Relaxed structures: P-3m1 TiS2(0001) on P63/mmc InSe(0001)

4 cells of TiS2(0001) on 3 of InSe(0001), with [2-1-10] along [1-100]; the film is strained by +2.2% and +2.2% in the plane and −1.5% along its normal. The learned potential PET-MAD placed the film on the substrate, for up to three pairs of terminations. DFT then relaxed up to 6 Å on each side of the interface, with the rest of the substrate held and the rest of the film rigid, and the same atoms of each slab alone.

The strained slab of P-3m1 TiS2(0001) alone (32 S and 16 Ti atoms), relaxed in r2SCAN+rVV10:
48
Lattice="0 6.9726 0 -6.0385 -3.4863 0 0 0 33.6" pbc="T T F"
S -4.966 -1.568 6.97
S -1.948 0.173 6.968
S -4.967 1.918 6.969
S -1.946 3.662 6.97
Ti -5.956 -3.307 8.338
Ti -2.924 -1.583 8.34
Ti -2.962 1.908 8.34
Ti -5.96 0.157 8.361
S -3.958 0.176 9.722
S -0.938 1.915 9.717
S -3.961 3.661 9.716
S -0.94 5.408 9.718
S -4.957 -1.569 12.604
S -1.937 0.174 12.604
S -4.957 1.917 12.604
S -1.937 3.66 12.604
Ti -5.962 -3.312 13.98
Ti -2.943 -1.569 13.98
Ti -5.962 0.174 13.98
Ti -2.943 1.917 13.98
S -3.951 0.174 15.354
S -0.932 1.917 15.354
S -3.951 3.66 15.354
S -0.932 5.404 15.354
S -4.957 -1.569 18.245
S -1.937 0.174 18.245
S -4.957 1.917 18.245
S -1.937 3.66 18.245
Ti -5.962 -3.312 19.621
Ti -2.943 -1.569 19.621
Ti -5.962 0.174 19.621
Ti -2.943 1.917 19.621
S -3.951 0.174 20.995
S -0.932 1.917 20.995
S -3.951 3.66 20.995
S -0.932 5.404 20.995
S -4.957 -1.56 23.883
S -1.938 0.183 23.883
S -4.957 1.926 23.883
S -1.938 3.669 23.883
Ti -5.966 -3.313 25.256
Ti -2.946 -1.57 25.256
Ti -5.966 0.173 25.256
Ti -2.946 1.917 25.256
S -3.952 0.182 26.632
S -0.933 1.925 26.632
S -3.952 3.668 26.632
S -0.933 5.411 26.632
